Relaxed point defects in Sc4ZnGeS12Ga2 (P21)

Each is one defect in a periodic cell, named by the atoms that it adds and removes. Nearby atoms may have rearranged, and its site needn't be the most stable one. Unless it was free, the lattice is the bulk crystal's, which may come from another functional.

One S vacancy (Ga8Ge4S47Sc16Zn4, charge +2), relaxed in r2SCAN:
79
Lattice="-7.4184 0 -10.0426 7.4469 0 -10.0377 7.4326 -12.3532 0.0024" pbc="T T T"
S 6.518 -11.021 -19.88
Sc 2.784 -4.608 -18.644
S 0.986 -4.963 -16.77
S 4.652 -4.944 -16.777
S 4.652 -10.158 -16.585
S 8.388 -10.201 -16.604
Sc 4.734 -7.518 -16.417
S 0.942 -1.478 -15.386
Ga 6.535 -9.871 -15.302
Ga 2.818 -9.843 -15.223
Ga 0.958 -3.708 -14.883
Ga 4.669 -3.673 -14.903
S 2.813 -7.607 -14.776
S 6.563 -7.658 -14.727
Sc -0.903 -1.462 -13.674
Sc 2.784 -1.428 -13.677
S -0.921 -4.043 -13.589
S 2.816 -4.019 -13.565
S 6.518 -4.037 -13.57
S 2.828 -11.142 -13.369
S 6.521 -11.135 -13.406
S 10.235 -11.107 -13.361
S 0.948 -1.309 -11.809
S -2.764 -1.212 -11.731
S 4.634 -1.238 -11.725
Sc 8.329 -11.246 -11.64
S 0.985 -8.344 -11.561
Sc 0.917 -11.019 -11.529
Sc 12.179 -10.993 -11.549
Sc 4.695 -10.919 -11.549
S 4.56 -8.289 -11.487
Ge 2.737 -8.655 -10.255
S 0.934 -4.841 -10.265
S 8.389 -4.809 -10.251
S -2.775 -4.609 -10.339
S 4.666 -4.634 -10.339
Zn -0.769 -8.739 -10.09
S 6.603 -10.953 -9.903
Ge 10.752 -8.73 -9.87
Zn 0.923 -2.564 -9.89
Zn 8.354 -2.511 -9.939
S 2.814 -10.832 -9.769
S 10.177 -10.792 -9.766
Zn 6.034 -8.804 -9.8
Ge 4.666 -2.466 -9.824
Ge -2.746 -2.434 -9.838
Sc -0.879 -4.791 -8.581
Sc 6.56 -4.751 -8.581
Sc 2.752 -4.728 -8.611
S -4.565 -2.055 -8.59
S 2.854 -2.111 -8.574
S 6.457 -2.128 -8.553
S -0.968 -2.133 -8.544
S 2.799 -7.41 -8.377
S -0.957 -7.387 -8.281
S 10.208 -7.345 -8.33
S 6.55 -7.345 -8.25
S 4.634 -4.954 -6.745
S 0.953 -4.94 -6.729
S 4.653 -10.186 -6.555
S 8.372 -10.17 -6.511
Sc 0.903 -7.564 -6.481
Sc 4.674 -7.532 -6.441
Sc 8.309 -7.578 -6.346
S 0.93 -1.465 -5.323
S -2.769 -1.424 -5.269
S 4.641 -1.437 -5.276
Ga 2.79 -9.855 -5.241
Ga 6.488 -9.872 -5.223
Ga 4.627 -3.685 -4.871
S 2.778 -7.626 -4.775
Ga 0.942 -3.698 -4.834
S 6.474 -7.65 -4.668
Sc -0.879 -1.439 -3.584
Sc 2.752 -1.413 -3.588
S 2.796 -4.029 -3.52
S 6.498 -11.13 -3.34
S 0.94 -1.215 -1.763
S 4.624 -8.281 -1.444

One S vacancy (Ga8Ge4S47Sc16Zn4, charge -2), relaxed in r2SCAN:
79
Lattice="-7.4184 0 -10.0426 7.4469 0 -10.0377 7.4326 -12.3532 0.0024" pbc="T T T"
S 6.533 -10.977 -19.833
Sc 2.796 -4.851 -18.633
S 4.671 -4.986 -16.763
S 0.989 -4.946 -16.757
S 4.703 -10.236 -16.559
Sc 4.734 -7.611 -16.593
S 8.431 -10.195 -16.54
Ga 2.838 -9.866 -15.251
S 0.965 -1.475 -15.329
Ga 6.563 -9.862 -15.241
S 2.843 -7.625 -14.877
Ga 0.967 -3.702 -14.864
Ga 4.679 -3.7 -14.891
S 6.537 -7.636 -14.808
S 2.825 -4.047 -13.551
Sc -0.874 -1.4 -13.584
Sc 2.806 -1.419 -13.594
S -0.883 -4.021 -13.533
S 6.513 -4.028 -13.528
S 2.821 -11.155 -13.395
S 6.595 -11.161 -13.37
S 10.222 -11.16 -13.307
S 0.687 -8.447 -11.916
S 4.883 -8.362 -11.866
S 0.967 -1.327 -11.747
S 4.654 -1.25 -11.675
S -2.754 -1.228 -11.688
Sc 4.688 -10.8 -11.556
Sc 0.889 -10.872 -11.523
Sc 8.377 -11.209 -11.447
Sc 12.102 -10.849 -11.392
Ge 2.707 -8.216 -10.636
Ge 9.883 -8.588 -10.486
Zn -0.942 -8.689 -10.263
S 8.388 -4.88 -10.26
S -2.742 -4.685 -10.341
S 4.651 -4.68 -10.274
S 1.003 -4.886 -10.192
Zn 6.131 -8.721 -10.025
S 2.808 -10.496 -9.94
Zn 0.98 -2.613 -9.851
Zn 8.39 -2.577 -9.947
S 6.545 -10.933 -9.825
S 10.194 -10.846 -9.769
Ge -2.747 -2.511 -9.836
Ge 4.67 -2.502 -9.803
Sc -0.854 -4.866 -8.566
Sc 6.576 -4.81 -8.566
S -4.557 -2.197 -8.579
S 6.487 -2.18 -8.555
S -0.963 -2.197 -8.545
S 2.888 -2.14 -8.519
S 10.26 -7.459 -8.385
Sc 2.786 -4.827 -8.439
S -0.863 -7.416 -8.339
S 6.492 -7.37 -8.296
S 2.844 -7.301 -8.113
S 0.91 -4.894 -6.653
S 4.726 -4.902 -6.654
S 4.648 -10.161 -6.478
S 8.361 -10.212 -6.494
Sc 0.993 -7.556 -6.465
Sc 8.378 -7.609 -6.514
Sc 4.624 -7.515 -6.393
S 0.936 -1.444 -5.267
Ga 6.505 -9.833 -5.153
S -2.768 -1.459 -5.231
S 4.669 -1.411 -5.206
Ga 2.806 -9.855 -5.138
S 6.56 -7.599 -4.752
Ga 0.935 -3.663 -4.774
Ga 4.67 -3.645 -4.799
S 2.775 -7.642 -4.631
S 2.81 -4.009 -3.483
Sc -0.877 -1.383 -3.506
Sc 2.758 -1.373 -3.514
S 6.423 -11.175 -3.331
S 0.95 -1.216 -1.721
S 4.497 -8.344 -1.48

One S vacancy (Ga8Ge4S47Sc16Zn4, charge +1, atomic moments summing to 0.6 μB), relaxed in r2SCAN:
79
Lattice="-7.4184 0 -10.0426 7.4469 0 -10.0377 7.4326 -12.3532 0.0024" pbc="T T T"
S 6.517 -11.02 -19.847
Sc 2.779 -4.734 -18.632
S 4.666 -4.956 -16.769
S 0.966 -4.935 -16.768
S 4.674 -10.194 -16.56
S 8.406 -10.195 -16.568
Sc 4.74 -7.554 -16.477
S 0.945 -1.453 -15.371
Ga 6.54 -9.87 -15.27
Ga 2.838 -9.847 -15.214
Ga 0.958 -3.685 -14.885
Ga 4.671 -3.665 -14.911
S 2.839 -7.605 -14.799
S 6.565 -7.649 -14.738
Sc -0.899 -1.433 -13.659
Sc 2.795 -1.41 -13.66
S -0.919 -4.021 -13.589
S 2.818 -4.008 -13.572
S 6.517 -4.018 -13.573
S 6.543 -11.118 -13.362
S 2.822 -11.137 -13.347
S 10.23 -11.11 -13.346
S 0.949 -1.331 -11.806
S -2.767 -1.227 -11.717
S 4.638 -1.214 -11.719
Sc 8.37 -11.261 -11.56
Sc 0.893 -11.012 -11.5
Sc 4.696 -10.931 -11.532
Sc 12.143 -10.89 -11.479
S 0.968 -8.354 -11.532
S 4.546 -8.304 -11.49
Ge 10.266 -8.554 -10.273
S 0.943 -4.859 -10.261
S 8.385 -4.853 -10.26
S -2.767 -4.649 -10.339
S 4.662 -4.641 -10.345
Ge 2.726 -8.663 -10.24
Zn -0.884 -8.734 -10.11
S 6.58 -10.962 -9.872
Zn 0.924 -2.583 -9.89
Zn 8.373 -2.556 -9.943
S 2.81 -10.839 -9.754
S 10.179 -10.755 -9.804
Zn 6.057 -8.802 -9.832
Ge -2.76 -2.479 -9.833
Ge 4.667 -2.467 -9.845
Sc -0.874 -4.817 -8.576
Sc 6.559 -4.761 -8.59
Sc 2.758 -4.741 -8.607
S -4.57 -2.126 -8.582
S 2.861 -2.127 -8.58
S 6.462 -2.148 -8.569
S -0.973 -2.16 -8.55
S 2.818 -7.416 -8.364
S -0.915 -7.392 -8.283
S 10.289 -7.387 -8.326
S 6.556 -7.349 -8.271
S 4.641 -4.951 -6.745
S 0.96 -4.935 -6.724
S 4.676 -10.171 -6.518
S 8.396 -10.181 -6.5
Sc 0.912 -7.568 -6.471
Sc 8.385 -7.571 -6.431
Sc 4.711 -7.536 -6.425
S 0.931 -1.453 -5.311
S -2.765 -1.415 -5.265
S 4.642 -1.424 -5.265
Ga 2.809 -9.84 -5.207
Ga 6.53 -9.848 -5.194
Ga 4.634 -3.673 -4.874
S 2.797 -7.606 -4.773
Ga 0.943 -3.687 -4.833
S 6.541 -7.619 -4.706
Sc -0.884 -1.407 -3.565
Sc 2.752 -1.398 -3.574
S 2.801 -4.016 -3.524
S 6.491 -11.116 -3.316
S 0.942 -1.221 -1.747
S 4.645 -8.296 -1.485

One Zn vacancy (Ga8Ge4S48Sc16Zn3, charge -1, atomic moments summing to 0.6 μB), relaxed in r2SCAN:
79
Lattice="-7.4184 0 -10.0426 7.4469 0 -10.0377 7.4326 -12.3532 0.0024" pbc="T T T"
S 6.547 -11.015 -19.853
Sc 2.757 -4.743 -18.647
S 0.963 -4.951 -16.757
S 4.63 -4.961 -16.76
S 4.665 -10.189 -16.554
S 8.393 -10.191 -16.533
Sc 4.707 -7.558 -16.524
S 0.948 -1.465 -15.34
Ga 6.518 -9.858 -15.237
Ga 2.818 -9.845 -15.213
Ga 0.957 -3.689 -14.866
Ga 4.639 -3.652 -14.897
S 2.805 -7.602 -14.843
S 6.527 -7.622 -14.779
S -0.913 -4.039 -13.573
S 2.809 -4.032 -13.556
S 6.515 -4.02 -13.58
Sc -0.815 -1.406 -13.523
Sc 2.715 -1.385 -13.53
S 6.498 -11.105 -13.35
S 2.821 -11.129 -13.343
S 10.271 -11.125 -13.339
S 0.956 -1.255 -11.751
S -2.804 -1.242 -11.704
S 4.683 -1.24 -11.701
Sc 8.343 -11.121 -11.506
Sc 0.908 -10.995 -11.508
Sc 4.713 -10.932 -11.462
Sc 12.142 -10.937 -11.467
S 8.432 -8.39 -11.535
S 1.002 -8.322 -11.522
S 4.599 -8.315 -11.504
Ge 10.211 -8.685 -10.255
S 8.37 -4.85 -10.27
S 0.905 -4.752 -10.252
S -2.812 -4.685 -10.338
S 4.679 -4.649 -10.324
Ge 2.792 -8.643 -10.243
Zn -0.901 -8.726 -10.145
Zn 6.543 -8.741 -10.149
Zn 8.371 -2.554 -9.944
S 6.511 -11.023 -9.805
Ge -2.745 -2.505 -9.823
Ge 4.678 -2.469 -9.793
S 10.242 -10.851 -9.734
S 2.793 -10.817 -9.737
S -0.915 -2.251 -8.668
Sc -0.912 -4.763 -8.56
Sc 6.557 -4.809 -8.579
Sc 2.756 -4.616 -8.594
S -4.577 -2.146 -8.586
S 2.869 -2.139 -8.627
S 6.503 -2.173 -8.548
S 2.794 -7.358 -8.395
S 10.237 -7.422 -8.379
S -0.918 -7.381 -8.312
S 6.506 -7.398 -8.305
S 4.641 -4.951 -6.731
S 0.948 -4.936 -6.717
S 4.644 -10.183 -6.518
S 8.376 -10.201 -6.501
Sc 0.902 -7.568 -6.487
Sc 8.333 -7.583 -6.486
Sc 4.688 -7.548 -6.486
S 0.931 -1.451 -5.314
Ga 6.502 -9.859 -5.207
Ga 2.807 -9.837 -5.164
S -2.801 -1.416 -5.226
S 4.687 -1.409 -5.22
Ga 4.665 -3.648 -4.868
S 2.794 -7.59 -4.804
Ga 0.943 -3.68 -4.838
S 6.513 -7.627 -4.738
Sc -0.898 -1.41 -3.571
Sc 2.77 -1.39 -3.58
S 2.805 -4.01 -3.534
S 6.498 -11.108 -3.317
S 0.945 -1.211 -1.748
S 4.584 -8.325 -1.462

One Sc vacancy (Ga8Ge4S48Sc15Zn4, charge -3), relaxed in r2SCAN:
79
Lattice="-7.4184 0 -10.0426 7.4469 0 -10.0377 7.4326 -12.3532 0.0024" pbc="T T T"
S 6.613 -11.007 -19.721
Sc 2.769 -4.798 -18.63
S 0.961 -4.938 -16.752
S 4.655 -4.945 -16.758
S 4.659 -10.199 -16.57
S 8.377 -10.195 -16.581
Sc 4.691 -7.569 -16.565
Ga 6.516 -9.879 -15.26
S 0.959 -1.44 -15.335
Ga 2.822 -9.866 -15.216
Ga 0.976 -3.66 -14.87
Ga 4.663 -3.631 -14.89
S 2.815 -7.613 -14.844
S 6.522 -7.641 -14.799
S -0.911 -4.008 -13.584
S 2.817 -3.996 -13.564
S 6.518 -4.002 -13.575
Sc -0.853 -1.373 -13.596
Sc 2.813 -1.278 -13.546
S 6.531 -11.111 -13.361
S 10.258 -11.118 -13.352
S 2.816 -11.129 -13.341
S 0.948 -1.215 -11.768
S -2.777 -1.235 -11.701
S 4.663 -1.227 -11.687
Sc 4.722 -10.894 -11.492
Sc 8.472 -10.944 -11.463
S 0.972 -8.326 -11.52
S 4.617 -8.298 -11.507
S 8.467 -8.326 -11.546
Sc 0.745 -10.971 -11.41
Ge 2.767 -8.665 -10.291
Ge 10.342 -8.704 -10.333
S 0.935 -4.851 -10.26
S 8.376 -4.854 -10.256
S -2.776 -4.654 -10.34
S 4.659 -4.734 -10.327
Zn -1.087 -8.852 -10.217
Zn 6.596 -8.731 -10.17
Zn 0.933 -2.556 -9.936
Zn 8.351 -2.558 -9.93
Ge 4.674 -2.522 -9.919
S 6.527 -11.013 -9.843
S 2.835 -10.821 -9.768
Ge -2.763 -2.487 -9.82
S 10.227 -10.779 -9.713
Sc -0.882 -4.859 -8.568
Sc 2.757 -4.772 -8.601
Sc 6.553 -4.843 -8.572
S -4.579 -2.156 -8.568
S 2.882 -2.188 -8.6
S 6.436 -2.227 -8.571
S -0.968 -2.185 -8.544
S 2.817 -7.427 -8.385
S 10.218 -7.41 -8.362
S -0.926 -7.402 -8.32
S 6.504 -7.412 -8.303
S 4.64 -4.981 -6.722
S 0.954 -4.936 -6.719
S 4.653 -10.202 -6.503
S 8.386 -10.204 -6.517
Sc 0.887 -7.607 -6.512
Sc 4.698 -7.623 -6.461
Sc 8.353 -7.614 -6.495
S 0.923 -1.436 -5.298
Ga 2.773 -9.888 -5.158
Ga 6.531 -9.923 -5.15
S -2.778 -1.404 -5.248
S 4.659 -1.42 -5.238
Ga 4.645 -3.661 -4.872
S 2.775 -7.614 -4.829
Ga 0.922 -3.655 -4.833
S 6.529 -7.649 -4.748
Sc 2.738 -1.347 -3.558
S 2.795 -4.002 -3.537
Sc -0.924 -1.285 -3.501
S 6.437 -11.114 -3.29
S 0.954 -1.226 -1.726
S 4.595 -7.958 -1.406

One Sc vacancy (Ga8Ge4S48Sc15Zn4, charge -2, atomic moments summing to 0.6 μB), loosely relaxed in r2SCAN:
79
Lattice="-7.4184 0 -10.0426 7.4469 0 -10.0377 7.4326 -12.3532 0.0024" pbc="T T T"
S 6.568 -10.95 -19.771
Sc 2.767 -4.79 -18.633
S 0.962 -4.938 -16.753
S 4.657 -4.947 -16.763
S 4.653 -10.198 -16.559
S 8.346 -10.197 -16.577
Sc 4.682 -7.56 -16.551
S 0.964 -1.437 -15.333
Ga 2.809 -9.855 -15.226
Ga 6.498 -9.87 -15.234
Ga 0.98 -3.659 -14.871
Ga 4.662 -3.638 -14.895
S 2.805 -7.612 -14.834
S 6.51 -7.631 -14.782
S -0.907 -4.007 -13.586
S 2.823 -3.994 -13.562
S 6.519 -4.009 -13.571
Sc -0.847 -1.378 -13.595
Sc 2.815 -1.286 -13.548
S 2.841 -11.139 -13.355
S 10.256 -11.12 -13.355
S 6.529 -11.105 -13.338
S 0.956 -1.215 -11.766
S -2.777 -1.238 -11.7
S 4.683 -1.214 -11.672
Sc 0.848 -10.963 -11.6
Sc 8.485 -10.957 -11.453
Sc 4.734 -10.918 -11.466
S 0.984 -8.333 -11.542
S 4.607 -8.325 -11.49
S 8.474 -8.338 -11.532
Ge 2.765 -8.663 -10.271
Ge 10.344 -8.698 -10.316
S 0.935 -4.855 -10.264
S 8.375 -4.852 -10.26
S -2.778 -4.655 -10.341
S 4.661 -4.737 -10.33
Zn -1.06 -8.734 -10.246
Zn 6.599 -8.738 -10.155
Zn 0.936 -2.559 -9.938
Zn 8.355 -2.56 -9.928
Ge 4.674 -2.53 -9.914
S 6.533 -11.021 -9.825
S 2.746 -10.837 -9.779
Ge -2.763 -2.489 -9.818
S 10.284 -10.786 -9.716
Sc -0.883 -4.844 -8.578
Sc 2.757 -4.766 -8.607
Sc 6.553 -4.844 -8.573
S -4.579 -2.152 -8.568
S 2.882 -2.189 -8.6
S 6.438 -2.224 -8.568
S -0.967 -2.186 -8.546
S 2.801 -7.434 -8.375
S 10.217 -7.412 -8.358
S -0.925 -7.405 -8.312
S 6.497 -7.415 -8.295
S 4.636 -4.982 -6.726
S 0.951 -4.941 -6.725
S 4.652 -10.203 -6.498
S 8.363 -10.206 -6.493
Sc 0.879 -7.596 -6.488
Sc 4.689 -7.613 -6.454
Sc 8.341 -7.602 -6.489
S 0.925 -1.445 -5.292
Ga 2.77 -9.9 -5.166
S -2.769 -1.405 -5.244
S 4.663 -1.42 -5.238
Ga 6.509 -9.898 -5.136
Ga 4.652 -3.665 -4.876
S 2.765 -7.629 -4.821
Ga 0.925 -3.671 -4.836
S 6.518 -7.638 -4.734
Sc 2.751 -1.383 -3.566
S 2.798 -4.015 -3.541
Sc -0.92 -1.335 -3.508
S 6.435 -11.115 -3.267
S 0.958 -1.208 -1.724
S 4.592 -7.971 -1.432

One Ga vacancy (Ga7Ge4S48Sc16Zn4, charge -3), relaxed in r2SCAN:
79
Lattice="-7.4184 0 -10.0426 7.4469 0 -10.0377 7.4326 -12.3532 0.0024" pbc="T T T"
S 6.541 -10.988 -19.869
Sc 2.754 -4.782 -18.617
S 4.657 -4.958 -16.756
S 0.984 -4.933 -16.763
S 4.714 -10.203 -16.577
S 8.346 -10.212 -16.562
Sc 4.683 -7.6 -16.496
Ga 2.776 -9.881 -15.324
S 0.94 -1.447 -15.348
Ga 6.522 -9.858 -15.25
Ga 0.951 -3.694 -14.884
Ga 4.67 -3.643 -14.893
S 2.858 -7.63 -14.818
S 6.534 -7.623 -14.773
S -0.918 -3.979 -13.571
S 2.81 -4.001 -13.565
S 6.517 -3.965 -13.558
Sc -0.874 -1.384 -13.604
Sc 2.773 -1.354 -13.612
S 2.856 -11.132 -13.374
S 10.222 -11.136 -13.365
S 6.508 -11.103 -13.348
S 0.952 -1.222 -11.776
S -2.78 -1.234 -11.702
S 4.645 -1.247 -11.698
Sc 0.831 -10.98 -11.622
Sc 12.214 -10.908 -11.583
Sc 8.361 -10.978 -11.501
Sc 4.684 -10.897 -11.478
S 8.442 -8.354 -11.497
S 1.002 -8.318 -11.542
S 4.598 -8.315 -11.472
S -2.772 -4.653 -10.329
S 4.659 -4.669 -10.32
Zn -0.894 -8.706 -10.16
Ge 2.761 -8.662 -10.228
Ge 10.252 -8.665 -10.226
S 0.936 -4.838 -10.249
S 8.365 -4.848 -10.246
Zn 6.54 -8.738 -10.091
Zn 0.927 -2.552 -9.93
Zn 8.355 -2.561 -9.935
S 6.519 -11.035 -9.834
S 2.762 -10.844 -9.788
S 10.275 -10.845 -9.782
Ge -2.765 -2.484 -9.825
Ge 4.667 -2.496 -9.828
Sc -0.878 -4.838 -8.554
Sc 2.76 -4.779 -8.572
S 6.454 -2.179 -8.552
S -4.576 -2.147 -8.575
S 2.857 -2.147 -8.57
Sc 6.552 -4.869 -8.518
S -0.975 -2.171 -8.547
S 2.83 -7.411 -8.36
S 10.231 -7.411 -8.36
S -0.923 -7.384 -8.301
S 6.505 -7.398 -8.275
S 4.616 -4.974 -6.732
S 0.945 -4.934 -6.705
S 8.451 -10.205 -6.55
S 4.588 -10.198 -6.547
Sc 0.934 -7.621 -6.464
Sc 4.806 -7.752 -6.314
Sc 8.232 -7.761 -6.328
Ga 2.85 -9.884 -5.276
S -2.79 -1.413 -5.253
S 0.939 -1.432 -5.321
S 4.661 -1.42 -5.247
Ga 4.646 -3.679 -4.888
S 2.749 -7.632 -4.776
Ga 0.925 -3.649 -4.824
S 6.527 -7.393 -4.695
Sc 2.751 -1.351 -3.577
Sc -0.888 -1.225 -3.558
S 2.798 -3.996 -3.531
S 6.482 -11.094 -3.34
S 0.96 -1.23 -1.739
S 4.59 -8.288 -1.473

One Ga vacancy (Ga7Ge4S48Sc16Zn4, charge -2, atomic moments summing to 0.6 μB), relaxed in r2SCAN:
79
Lattice="-7.4184 0 -10.0426 7.4469 0 -10.0377 7.4326 -12.3532 0.0024" pbc="T T T"
S 6.539 -10.996 -19.848
Sc 2.757 -4.766 -18.62
S 0.966 -4.957 -16.754
S 4.655 -4.951 -16.761
S 4.694 -10.19 -16.552
S 8.369 -10.199 -16.54
Sc 4.7 -7.578 -16.498
Ga 2.799 -9.843 -15.259
S 0.935 -1.45 -15.349
Ga 6.523 -9.859 -15.239
Ga 0.963 -3.689 -14.887
Ga 4.673 -3.635 -14.899
S 2.845 -7.587 -14.833
S 6.534 -7.624 -14.762
S -0.916 -4.023 -13.592
S 2.815 -4 -13.569
S 6.515 -3.962 -13.564
Sc -0.874 -1.402 -13.599
Sc 2.772 -1.358 -13.614
S 2.852 -11.126 -13.352
S 6.509 -11.116 -13.345
S 10.222 -11.128 -13.345
S 0.951 -1.226 -11.777
S -2.777 -1.238 -11.704
S 4.641 -1.248 -11.699
Sc 0.827 -10.996 -11.598
Sc 12.213 -10.925 -11.558
Sc 8.354 -10.989 -11.488
Sc 4.691 -10.908 -11.466
S 8.445 -8.357 -11.513
S 0.996 -8.332 -11.542
S 4.597 -8.32 -11.487
S -2.775 -4.656 -10.328
S 4.657 -4.669 -10.325
Zn -0.896 -8.717 -10.154
Ge 2.764 -8.669 -10.247
Ge 10.249 -8.673 -10.243
S 0.94 -4.84 -10.25
S 8.372 -4.847 -10.248
Zn 6.543 -8.734 -10.12
Zn 0.926 -2.553 -9.929
Zn 8.36 -2.558 -9.938
S 6.519 -11.024 -9.814
S 2.77 -10.84 -9.766
S 10.265 -10.842 -9.758
Ge -2.764 -2.486 -9.826
Ge 4.667 -2.495 -9.831
Sc -0.877 -4.829 -8.559
Sc 2.759 -4.768 -8.579
S 6.456 -2.18 -8.555
S -4.575 -2.145 -8.572
S 2.859 -2.15 -8.568
Sc 6.554 -4.848 -8.546
S -0.976 -2.171 -8.548
S 2.805 -7.412 -8.376
S 10.251 -7.408 -8.377
S -0.924 -7.384 -8.301
S 6.503 -7.39 -8.305
S 4.64 -4.987 -6.723
S 0.949 -4.929 -6.711
S 8.415 -10.155 -6.466
S 4.63 -10.148 -6.459
Sc 0.914 -7.599 -6.467
Sc 4.717 -7.708 -6.435
Sc 8.314 -7.722 -6.449
S -2.792 -1.401 -5.253
S 0.939 -1.424 -5.321
Ga 2.827 -9.845 -5.214
S 4.668 -1.421 -5.246
Ga 4.639 -3.672 -4.887
S 6.52 -7.695 -4.757
S 2.755 -7.589 -4.789
Ga 0.922 -3.644 -4.829
Sc 2.751 -1.355 -3.58
Sc -0.889 -1.231 -3.557
S 2.795 -3.995 -3.537
S 6.478 -11.095 -3.32
S 0.963 -1.233 -1.742
S 4.593 -8.301 -1.474

One Ge vacancy (Ga8Ge3S48Sc16Zn4, charge -4), loosely relaxed in r2SCAN:
79
Lattice="-7.4184 0 -10.0426 7.4469 0 -10.0377 7.4326 -12.3532 0.0024" pbc="T T T"
S 6.545 -11.022 -19.851
Sc 2.701 -4.699 -18.681
S 0.958 -4.972 -16.773
S 4.652 -4.962 -16.79
S 4.665 -10.192 -16.56
S 8.384 -10.192 -16.544
Sc 4.705 -7.533 -16.546
S 0.994 -1.423 -15.297
Ga 6.52 -9.858 -15.249
Ga 2.821 -9.848 -15.214
Ga 0.993 -3.662 -14.933
Ga 4.657 -3.685 -14.91
S 2.818 -7.612 -14.849
S 6.528 -7.631 -14.792
S -0.902 -4.01 -13.625
S 2.814 -4.036 -13.576
S 6.516 -4.046 -13.589
Sc -0.831 -1.426 -13.597
Sc 2.869 -1.391 -13.49
S 6.507 -11.11 -13.355
S 10.228 -11.107 -13.358
S 2.825 -11.139 -13.347
S 0.94 -1.218 -11.754
S -2.782 -1.256 -11.709
S 4.657 -1.24 -11.741
Sc 12.136 -11.134 -11.5
Sc 0.896 -11.031 -11.492
Sc 4.705 -10.966 -11.473
Sc 8.346 -11.041 -11.495
S 1.017 -8.368 -11.524
S 4.606 -8.381 -11.512
S 8.438 -8.38 -11.526
Ge 10.243 -8.702 -10.262
S 4.659 -4.972 -10.312
S 0.907 -4.789 -10.303
S 8.411 -4.801 -10.317
S -2.775 -4.641 -10.324
Zn -0.913 -8.748 -10.166
Ge 2.802 -8.662 -10.227
Zn 6.531 -8.724 -10.13
S 6.518 -11.03 -9.813
Ge -2.766 -2.471 -9.791
Zn 1.021 -2.49 -9.802
Zn 8.233 -2.5 -9.813
S 2.805 -10.853 -9.742
S 10.235 -10.865 -9.735
Sc 6.418 -4.588 -8.717
Sc 2.91 -4.494 -8.742
Sc -0.812 -4.767 -8.615
S -4.581 -2.114 -8.577
S -0.986 -2.148 -8.535
S 2.786 -7.428 -8.371
S 10.246 -7.414 -8.401
S 6.575 -2.219 -8.379
S 2.732 -2.13 -8.438
S -0.933 -7.389 -8.33
S 6.532 -7.424 -8.288
S 0.973 -4.962 -6.737
S 4.639 -4.957 -6.734
S 4.649 -10.188 -6.506
S 8.383 -10.194 -6.495
Sc 0.91 -7.535 -6.526
Sc 4.701 -7.516 -6.541
Sc 8.324 -7.539 -6.513
S -2.776 -1.445 -5.253
S 0.879 -1.424 -5.254
Ga 2.797 -9.821 -5.179
Ga 6.51 -9.838 -5.204
S 4.656 -1.384 -5.205
Ga 0.909 -3.663 -4.89
Ga 4.645 -3.635 -4.919
S 2.791 -7.585 -4.825
S 6.513 -7.613 -4.746
S 2.789 -4.005 -3.57
Sc 2.713 -1.409 -3.561
Sc -0.987 -1.415 -3.439
S 6.517 -11.091 -3.327
S 0.956 -1.216 -1.706
S 4.586 -8.374 -1.49

One Ge vacancy (Ga8Ge3S48Sc16Zn4, charge -3, atomic moments summing to 0.6 μB), relaxed in r2SCAN:
79
Lattice="-7.4184 0 -10.0426 7.4469 0 -10.0377 7.4326 -12.3532 0.0024" pbc="T T T"
S 6.545 -11.031 -19.852
Sc 2.743 -4.735 -18.674
S 0.987 -4.965 -16.759
S 4.66 -4.969 -16.788
S 4.664 -10.195 -16.552
S 8.389 -10.188 -16.548
Sc 4.708 -7.547 -16.537
S 0.982 -1.438 -15.326
Ga 6.523 -9.857 -15.248
Ga 2.817 -9.846 -15.212
Ga 0.993 -3.666 -14.905
Ga 4.656 -3.68 -14.915
S 2.815 -7.608 -14.847
S 6.531 -7.629 -14.788
S -0.9 -4.011 -13.605
S 2.821 -4.029 -13.569
S 6.51 -4.039 -13.587
Sc -0.84 -1.419 -13.612
Sc 2.871 -1.378 -13.512
S 6.504 -11.11 -13.356
S 10.223 -11.106 -13.358
S 2.826 -11.137 -13.344
S 0.938 -1.223 -11.774
S 4.653 -1.233 -11.756
S -2.785 -1.245 -11.714
Sc 12.135 -11.124 -11.502
Sc 0.897 -11.03 -11.49
Sc 8.344 -11.038 -11.495
Sc 4.706 -10.944 -11.474
S 1.012 -8.37 -11.522
S 8.44 -8.38 -11.523
S 4.606 -8.338 -11.49
Ge 10.245 -8.708 -10.262
S 8.419 -4.859 -10.293
S 0.922 -4.814 -10.285
S -2.77 -4.653 -10.347
S 4.699 -4.615 -10.259
Zn -0.916 -8.756 -10.162
Ge 2.792 -8.658 -10.225
Zn 6.544 -8.73 -10.126
Zn 8.284 -2.555 -9.866
S 6.514 -11.029 -9.812
Ge -2.771 -2.483 -9.817
Zn 0.985 -2.507 -9.849
S 10.232 -10.87 -9.737
S 2.809 -10.844 -9.737
Sc 2.841 -4.501 -8.651
Sc -0.831 -4.789 -8.615
Sc 6.504 -4.677 -8.628
S -0.994 -2.16 -8.555
S -4.582 -2.14 -8.584
S 6.509 -2.271 -8.518
S 2.723 -2.14 -8.483
S 2.806 -7.389 -8.385
S 10.248 -7.429 -8.391
S -0.931 -7.397 -8.325
S 6.516 -7.41 -8.292
S 0.954 -4.957 -6.727
S 4.643 -4.96 -6.712
S 4.647 -10.182 -6.504
S 8.379 -10.191 -6.5
Sc 8.328 -7.55 -6.505
Sc 0.91 -7.543 -6.519
Sc 4.695 -7.526 -6.513
S -2.779 -1.445 -5.274
S 0.883 -1.429 -5.273
Ga 2.795 -9.82 -5.175
Ga 6.51 -9.838 -5.202
S 4.653 -1.403 -5.225
Ga 0.906 -3.662 -4.874
Ga 4.644 -3.648 -4.887
S 2.786 -7.581 -4.817
S 6.518 -7.61 -4.744
S 2.783 -4.004 -3.555
Sc 2.714 -1.402 -3.574
Sc -0.992 -1.403 -3.458
S 6.52 -11.089 -3.326
S 0.953 -1.228 -1.718
S 4.588 -8.374 -1.486
